Relaxed crystal structures

Ag2TiTe3 (C2/m), relaxed in r2SCAN:
{"group": "C2/m", "cell": {"a": 20.836, "b": 4.141, "c": 7.499, "beta": 91.18}, "sites": [["Ag", "4i", 0.0349, 0, 0.1623], ["Ag", "4i", 0.2919, 0, 0.5473], ["Ti", "4i", 0.3521, 0, 0.9277], ["Te", "4i", 0.1025, 0, 0.8492], ["Te", "4i", 0.2412, 0, 0.1917], ["Te", "4i", 0.4206, 0, 0.6306]]}
